Relaxed structures from a DFT study of Mg on Ga's site at the antiphase boundary on (110) in GaSb (F-43m)

They can include metastable forms, forms that only their symmetry keeps from distorting, and reference structures, such as a clean host or a free molecule. Many lattices were held, and may come from another functional. Learned potentials proposed many of the starting structures, and made any amorphous part.

A periodic cell with the fault and a point defect at one site (63 Ga, 1 Mg and 64 Sb atoms, charge -1), relaxed in r2SCAN:
128
Lattice="8.673 -6.1327 0 8.673 6.1327 0 0 0 34.7238" pbc="T T T"
Sb 8.673 4.653 1.028
Ga 6.509 -3.012 1.076
Ga 10.838 -3.012 1.076
Sb 4.329 -1.49 1.059
Sb 8.673 -1.475 1.063
Sb 13.018 -1.49 1.06
Ga 6.511 3.109 1.069
Ga 10.835 3.109 1.069
Ga 8.673 -6.101 3.206
Sb 6.519 -4.531 3.242
Sb 10.827 -4.532 3.242
Ga 8.673 0.045 3.249
Ga 4.306 0.059 3.218
Ga 13.04 0.059 3.218
Sb 6.489 1.561 3.224
Sb 10.857 1.561 3.223
Sb 8.673 4.618 5.324
Ga 6.455 -2.949 5.399
Ga 10.89 -2.948 5.399
Sb 8.672 -1.472 5.42
Sb 4.301 -1.424 5.403
Sb 13.044 -1.424 5.403
Ga 6.511 3.13 5.365
Ga 10.834 3.13 5.365
Sb 6.528 1.509 7.502
Sb 10.818 1.509 7.502
Sb 2.261 1.584 7.499
Sb 15.087 1.583 7.499
Mg 8.674 -6.099 7.594
Ga 4.359 -0.015 7.69
Ga 8.673 -0.047 7.682
Ga 12.987 -0.015 7.69
Ga 8.673 -1.488 9.649
Ga 8.672 4.643 9.632
Ga 4.309 -1.47 9.657
Ga 13.035 -1.469 9.658
Sb 6.479 -3.002 9.852
Sb 10.866 -3.002 9.852
Sb 6.51 3.079 9.87
Sb 10.834 3.079 9.87
Sb 4.306 -0.079 11.938
Sb 8.673 -0.067 11.917
Sb 13.04 -0.078 11.938
Ga 6.478 1.43 11.944
Ga 10.869 1.43 11.944
Ga 2.145 1.456 11.94
Ga 15.201 1.456 11.94
Sb 8.673 6.031 11.933
Sb 6.508 -3.116 14.097
Sb 10.839 -3.116 14.096
Ga 4.325 -1.599 14.101
Ga 8.673 -1.58 14.09
Ga 13.022 -1.599 14.101
Sb 6.515 3.003 14.098
Sb 10.832 3.003 14.098
Ga 8.673 4.559 14.119
Sb 4.336 -0.055 16.269
Sb 8.674 -0.057 16.271
Sb 13.012 -0.056 16.269
Ga 2.168 1.482 16.26
Ga 6.507 1.476 16.261
Ga 10.841 1.477 16.261
Ga 15.18 1.482 16.26
Sb 8.674 6.08 16.294
Sb 6.503 -3.119 18.433
Sb 10.844 -3.119 18.433
Ga 4.336 -1.583 18.434
Ga 8.674 -1.589 18.432
Ga 13.012 -1.584 18.434
Sb 6.506 3.012 18.433
Sb 10.842 3.012 18.434
Ga 8.674 4.547 18.448
Sb 4.337 -0.051 20.606
Sb 8.674 -0.051 20.602
Sb 13.011 -0.051 20.606
Ga 2.17 1.485 20.599
Ga 6.506 1.484 20.598
Ga 10.842 1.484 20.598
Ga 15.178 1.485 20.599
Sb 8.674 6.084 20.614
Sb 6.506 -3.136 22.779
Sb 10.843 -3.136 22.779
Ga 4.337 -1.608 22.754
Ga 8.674 -1.607 22.752
Ga 13.011 -1.608 22.754
Sb 6.507 2.996 22.779
Sb 10.842 2.996 22.779
Ga 8.674 4.526 22.758
Sb 8.674 -6.103 24.86
Sb 4.337 0.029 24.86
Sb 8.674 0.029 24.86
Sb 13.011 0.029 24.86
Ga 6.506 -4.548 25.042
Ga 10.843 -4.548 25.043
Ga 6.506 1.584 25.042
Ga 10.843 1.584 25.042
Ga 6.505 -3.127 27.014
Ga 10.843 -3.127 27.014
Ga 6.506 3.005 27.013
Ga 10.843 3.005 27.013
Sb 4.337 -1.573 27.196
Sb 8.674 -1.573 27.196
Sb 13.011 -1.573 27.196
Sb 8.674 4.56 27.193
Ga 8.674 -6.067 29.294
Sb 6.506 -4.538 29.277
Sb 10.843 -4.538 29.277
Ga 4.337 0.066 29.302
Ga 8.674 0.063 29.303
Ga 13.012 0.066 29.302
Sb 6.506 1.593 29.276
Sb 10.843 1.593 29.276
Sb 8.674 4.64 31.436
Ga 6.504 -3.026 31.459
Ga 10.845 -3.026 31.459
Sb 4.337 -1.489 31.451
Sb 8.674 -1.493 31.452
Sb 13.012 -1.489 31.451
Ga 6.505 3.106 31.455
Ga 10.844 3.106 31.455
Ga 8.674 -6.086 33.597
Sb 6.506 -4.55 33.625
Sb 10.841 -4.55 33.626
Ga 4.334 0.045 33.624
Ga 8.674 0.046 33.62
Ga 13.014 0.045 33.624
Sb 6.505 1.577 33.62
Sb 10.843 1.577 33.62

A periodic cell with the fault and a point defect at one site (63 Ga, 1 Mg and 64 Sb atoms, charge -1), relaxed in r2SCAN:
128
Lattice="8.673 -6.1327 0 8.673 6.1327 0 0 0 34.7238" pbc="T T T"
Ga 6.535 -3.01 1.057
Ga 10.843 -3.037 1.056
Sb 4.355 -1.505 1.05
Sb 8.689 -1.469 1.073
Sb 12.997 -1.469 1.073
Ga 6.477 3.122 1.057
Ga 10.842 3.116 1.081
Sb 8.656 4.628 1.051
Ga 8.688 -6.09 3.206
Sb 10.843 -4.593 3.171
Sb 6.535 -4.518 3.229
Ga 4.324 0.041 3.205
Ga 8.633 0.084 3.25
Ga 13.053 0.084 3.25
Sb 6.477 1.614 3.229
Sb 10.842 1.575 3.241
Mg 10.843 -2.983 5.401
Ga 6.488 -2.944 5.391
Sb 4.312 -1.453 5.412
Sb 8.607 -1.402 5.414
Sb 13.078 -1.401 5.414
Ga 10.842 3.144 5.39
Ga 6.523 3.188 5.391
Sb 8.7 4.679 5.412
Sb 6.529 -4.608 7.504
Sb 6.482 1.525 7.504
Sb 10.842 1.488 7.493
Sb 2.168 1.449 7.58
Ga 4.332 -0.069 7.706
Ga 8.634 -0.026 7.666
Ga 13.05 -0.025 7.667
Ga 8.678 6.063 7.706
Ga 8.688 -1.467 9.637
Ga 12.996 -1.467 9.637
Ga 4.368 -1.511 9.653
Ga 8.643 4.621 9.653
Sb 10.842 3.1 9.824
Sb 6.539 -3.039 9.857
Sb 10.842 -3.041 9.866
Sb 6.471 3.094 9.857
Sb 4.329 -0.079 11.918
Sb 8.678 -0.064 11.916
Sb 13.007 -0.064 11.916
Ga 6.495 1.446 11.944
Ga 15.189 1.446 11.944
Ga 10.842 1.468 11.932
Sb 8.682 6.053 11.917
Ga 2.169 1.466 11.96
Sb 6.507 -3.117 14.094
Sb 10.842 -3.116 14.115
Ga 4.336 -1.584 14.094
Ga 8.675 -1.579 14.089
Ga 13.009 -1.579 14.09
Sb 6.503 3.015 14.094
Sb 10.842 3.014 14.097
Ga 8.675 4.548 14.092
Sb 4.337 -0.052 16.267
Sb 8.672 -0.051 16.265
Sb 13.011 -0.051 16.266
Ga 2.168 1.482 16.272
Ga 6.504 1.485 16.259
Ga 10.841 1.481 16.259
Ga 15.179 1.485 16.26
Sb 8.673 6.081 16.266
Sb 6.505 -3.117 18.431
Sb 10.841 -3.116 18.437
Ga 4.337 -1.582 18.432
Ga 8.672 -1.582 18.43
Ga 13.01 -1.582 18.432
Sb 6.505 3.015 18.431
Sb 10.841 3.015 18.429
Ga 8.673 4.55 18.43
Sb 4.336 -0.049 20.602
Sb 8.673 -0.048 20.601
Sb 13.01 -0.048 20.602
Ga 2.168 1.487 20.6
Ga 6.504 1.487 20.598
Ga 10.841 1.488 20.597
Ga 15.179 1.487 20.598
Sb 8.673 6.083 20.601
Sb 6.505 -3.135 22.777
Sb 10.841 -3.134 22.777
Ga 4.337 -1.606 22.753
Ga 8.673 -1.605 22.752
Ga 13.01 -1.606 22.753
Sb 6.505 2.997 22.777
Sb 10.841 2.997 22.777
Ga 8.673 4.527 22.752
Sb 8.674 -6.103 24.857
Sb 4.337 0.029 24.858
Sb 8.674 0.03 24.858
Sb 13.011 0.03 24.859
Ga 6.506 -4.548 25.042
Ga 10.842 -4.547 25.039
Ga 6.505 1.584 25.042
Ga 10.842 1.585 25.043
Ga 6.506 -3.128 27.014
Ga 10.843 -3.126 27.007
Ga 6.505 3.005 27.014
Ga 10.843 3.004 27.015
Sb 4.338 -1.574 27.194
Sb 8.674 -1.573 27.195
Sb 13.011 -1.572 27.196
Sb 8.674 4.559 27.193
Ga 8.673 -6.069 29.301
Sb 6.507 -4.538 29.276
Sb 10.842 -4.54 29.263
Ga 4.338 0.065 29.302
Ga 8.673 0.064 29.305
Ga 13.012 0.065 29.306
Sb 6.505 1.595 29.276
Sb 10.842 1.592 29.276
Ga 10.843 -3.025 31.438
Sb 4.338 -1.493 31.448
Sb 8.674 4.639 31.448
Ga 6.508 -3.027 31.459
Sb 8.675 -1.489 31.454
Sb 13.01 -1.488 31.455
Ga 6.503 3.106 31.459
Ga 10.843 3.107 31.456
Ga 8.68 -6.092 33.621
Sb 6.513 -4.559 33.62
Sb 10.842 -4.548 33.597
Ga 4.331 0.041 33.621
Ga 8.677 0.049 33.63
Ga 13.008 0.05 33.631
Sb 6.499 1.573 33.62
Sb 10.842 1.587 33.624

A periodic cell with the fault and a point defect at one site (63 Ga, 1 Mg and 64 Sb atoms, charge -1), relaxed in r2SCAN:
128
Lattice="8.673 -6.1327 0 8.673 6.1327 0 0 0 34.7238" pbc="T T T"
Ga 6.517 3.11 1.038
Ga 10.831 3.11 1.038
Sb 8.674 4.606 0.991
Ga 6.466 -2.981 1.084
Ga 10.882 -2.981 1.084
Sb 4.31 -1.451 1.06
Sb 8.674 -1.487 1.07
Sb 13.039 -1.451 1.06
Mg 8.675 -6.087 3.242
Sb 6.448 -4.491 3.237
Sb 10.902 -4.491 3.237
Ga 4.353 0.101 3.235
Ga 8.674 0.058 3.235
Ga 12.996 0.102 3.235
Sb 6.529 1.598 3.237
Sb 10.82 1.598 3.237
Ga 6.463 -2.959 5.373
Ga 10.886 -2.959 5.373
Sb 8.674 -1.474 5.406
Sb 4.307 -1.435 5.419
Sb 13.041 -1.434 5.419
Ga 6.518 3.128 5.423
Ga 10.83 3.128 5.423
Sb 8.674 4.617 5.498
Sb 2.156 1.512 7.488
Sb 6.484 1.469 7.511
Sb 10.864 1.469 7.512
Sb 15.192 1.512 7.488
Ga 4.304 -0.054 7.69
Ga 8.674 -0.061 7.663
Ga 13.044 -0.054 7.69
Ga 8.674 6.065 7.706
Ga 4.326 -1.492 9.648
Ga 8.674 -1.478 9.641
Ga 13.022 -1.492 9.648
Ga 8.674 4.664 9.68
Sb 6.506 -3.032 9.833
Sb 10.842 -3.032 9.833
Sb 6.514 3.088 9.838
Sb 10.834 3.088 9.839
Sb 4.335 -0.072 11.916
Sb 8.674 -0.073 11.917
Sb 13.012 -0.072 11.916
Ga 2.17 1.462 11.935
Ga 6.506 1.455 11.938
Ga 10.841 1.455 11.938
Ga 15.177 1.462 11.935
Sb 8.674 6.066 11.945
Sb 6.503 -3.116 14.094
Sb 10.844 -3.116 14.094
Ga 4.335 -1.58 14.093
Ga 8.673 -1.584 14.091
Ga 13.011 -1.58 14.093
Sb 6.505 3.015 14.095
Sb 10.842 3.015 14.095
Ga 8.674 4.55 14.11
Sb 4.336 -0.052 16.267
Sb 8.673 -0.052 16.263
Sb 13.01 -0.052 16.267
Ga 2.169 1.484 16.26
Ga 6.505 1.483 16.259
Ga 10.842 1.483 16.26
Ga 15.177 1.484 16.26
Sb 8.673 6.083 16.275
Sb 6.505 -3.117 18.43
Sb 10.842 -3.117 18.43
Ga 4.336 -1.583 18.433
Ga 8.673 -1.583 18.43
Ga 13.011 -1.583 18.433
Sb 6.505 3.014 18.43
Sb 10.841 3.014 18.43
Ga 8.673 4.55 18.436
Sb 8.673 -0.051 20.6
Sb 4.336 -0.05 20.601
Sb 13.01 -0.05 20.601
Ga 2.168 1.486 20.598
Ga 6.505 1.485 20.598
Ga 10.841 1.485 20.598
Ga 15.178 1.486 20.598
Sb 8.673 6.083 20.601
Ga 8.673 4.525 22.75
Sb 6.505 -3.137 22.777
Sb 10.842 -3.137 22.777
Ga 4.336 -1.608 22.753
Ga 8.673 -1.607 22.753
Ga 13.011 -1.608 22.753
Sb 6.506 2.995 22.776
Sb 10.841 2.995 22.776
Sb 8.674 -6.103 24.849
Sb 4.337 0.028 24.857
Sb 8.674 0.027 24.858
Sb 13.011 0.027 24.856
Ga 6.505 -4.549 25.044
Ga 10.842 -4.549 25.044
Ga 6.505 1.582 25.042
Ga 10.843 1.582 25.043
Ga 6.504 -3.129 27.016
Ga 10.844 -3.129 27.016
Ga 6.505 3.003 27.013
Ga 10.843 3.003 27.013
Sb 4.337 -1.573 27.194
Sb 8.674 -1.577 27.194
Sb 13.011 -1.573 27.194
Sb 8.674 4.558 27.182
Ga 8.675 -6.068 29.283
Sb 6.507 -4.536 29.279
Sb 10.842 -4.536 29.279
Ga 4.335 0.065 29.305
Ga 8.674 0.064 29.301
Ga 13.014 0.065 29.305
Sb 6.506 1.59 29.272
Sb 10.842 1.59 29.272
Sb 4.33 -1.497 31.448
Sb 13.019 -1.497 31.448
Sb 8.674 4.645 31.422
Ga 6.509 -3.021 31.465
Ga 10.84 -3.021 31.465
Sb 8.674 -1.484 31.453
Ga 6.512 3.102 31.455
Ga 10.837 3.102 31.455
Ga 8.674 -6.104 33.602
Sb 6.52 -4.537 33.633
Sb 10.828 -4.537 33.633
Ga 8.674 0.047 33.633
Ga 4.31 0.054 33.609
Ga 13.039 0.054 33.609
Sb 6.488 1.559 33.61
Sb 10.861 1.559 33.61

A periodic cell with the fault and a point defect at one site (63 Ga, 1 Mg and 64 Sb atoms, charge -1), relaxed in r2SCAN:
128
Lattice="8.673 -6.1327 0 8.673 6.1327 0 0 0 34.7238" pbc="T T T"
Ga 6.492 -2.96 1.069
Mg 10.844 -3.016 1.078
Sb 4.316 -1.465 1.065
Sb 8.616 -1.42 1.065
Sb 13.069 -1.419 1.066
Ga 10.842 3.13 1.069
Ga 6.52 3.173 1.069
Sb 8.696 4.668 1.065
Sb 6.535 -4.518 3.243
Ga 8.633 0.085 3.218
Ga 13.052 0.085 3.22
Sb 6.477 1.614 3.242
Sb 10.842 1.577 3.231
Ga 8.682 -6.095 3.267
Ga 4.329 0.038 3.268
Sb 2.169 1.53 3.323
Ga 6.535 -2.993 5.405
Ga 10.842 -3.006 5.407
Sb 4.358 -1.493 5.43
Sb 8.686 -1.45 5.404
Sb 12.999 -1.451 5.405
Ga 6.477 3.139 5.404
Ga 10.842 3.136 5.378
Sb 8.654 4.639 5.429
Sb 2.169 1.505 7.52
Sb 6.498 1.485 7.503
Sb 10.843 1.499 7.496
Sb 15.187 1.485 7.503
Ga 4.329 -0.063 7.679
Ga 8.678 -0.058 7.669
Ga 13.007 -0.058 7.67
Ga 8.683 6.069 7.678
Ga 4.336 -1.485 9.649
Ga 8.677 -1.481 9.643
Ga 13.008 -1.482 9.645
Ga 8.676 4.647 9.648
Sb 6.508 -3.037 9.835
Sb 6.504 3.095 9.835
Sb 10.843 3.092 9.839
Sb 10.842 -3.038 9.859
Sb 4.337 -0.072 11.919
Sb 8.671 -0.071 11.915
Sb 13.012 -0.071 11.916
Ga 6.504 1.46 11.938
Ga 10.842 1.455 11.938
Ga 15.18 1.46 11.938
Sb 8.673 6.061 11.918
Ga 2.169 1.456 11.952
Sb 6.505 -3.118 14.094
Sb 10.842 -3.116 14.101
Ga 4.337 -1.582 14.095
Ga 8.673 -1.581 14.092
Ga 13.011 -1.581 14.094
Sb 6.505 3.015 14.094
Sb 10.842 3.015 14.092
Ga 8.673 4.55 14.093
Sb 4.336 -0.052 16.266
Sb 8.673 -0.052 16.264
Sb 13.01 -0.051 16.265
Ga 2.168 1.483 16.264
Ga 6.505 1.483 16.261
Ga 10.841 1.484 16.26
Ga 15.179 1.483 16.261
Sb 8.674 6.08 16.265
Sb 6.506 -3.118 18.429
Sb 10.842 -3.117 18.429
Ga 4.337 -1.584 18.433
Ga 8.673 -1.583 18.431
Ga 13.01 -1.582 18.433
Sb 6.505 3.015 18.429
Sb 10.842 3.014 18.429
Ga 8.673 4.549 18.432
Sb 4.337 -0.051 20.6
Sb 8.673 -0.05 20.6
Sb 13.01 -0.05 20.601
Ga 2.168 1.485 20.595
Ga 6.505 1.485 20.599
Ga 10.841 1.486 20.599
Ga 15.179 1.485 20.598
Sb 8.674 6.082 20.599
Sb 6.506 -3.137 22.775
Sb 10.842 -3.136 22.767
Ga 4.337 -1.609 22.754
Ga 8.673 -1.607 22.754
Ga 13.011 -1.607 22.754
Sb 6.505 2.995 22.776
Sb 10.842 2.994 22.778
Ga 8.674 4.525 22.753
Sb 8.674 -6.105 24.855
Sb 4.337 0.028 24.855
Sb 8.672 0.029 24.858
Sb 13.012 0.028 24.858
Ga 6.507 -4.549 25.044
Ga 10.842 -4.548 25.031
Ga 6.504 1.584 25.044
Ga 10.842 1.581 25.046
Ga 6.509 -3.128 27.016
Ga 10.842 -3.124 26.995
Ga 6.502 3.005 27.016
Ga 10.842 3.005 27.015
Sb 4.337 -1.576 27.191
Sb 8.675 -1.571 27.197
Sb 13.009 -1.57 27.198
Sb 8.674 4.556 27.191
Sb 10.842 -4.533 29.246
Ga 8.681 -6.071 29.301
Sb 6.514 -4.544 29.273
Ga 4.331 0.063 29.301
Ga 8.676 0.071 29.311
Ga 13.008 0.072 29.311
Sb 6.498 1.589 29.273
Sb 10.842 1.602 29.279
Ga 6.534 -3.014 31.443
Ga 10.842 -3.041 31.438
Sb 4.355 -1.508 31.438
Ga 6.477 3.118 31.443
Sb 8.655 4.624 31.439
Sb 8.688 -1.472 31.462
Sb 12.996 -1.471 31.462
Ga 10.842 3.113 31.468
Ga 8.685 -6.087 33.591
Sb 10.842 -4.592 33.553
Sb 6.534 -4.515 33.619
Ga 4.326 0.045 33.59
Ga 8.634 0.087 33.637
Ga 13.051 0.087 33.637
Sb 6.478 1.617 33.619
Sb 10.842 1.581 33.631
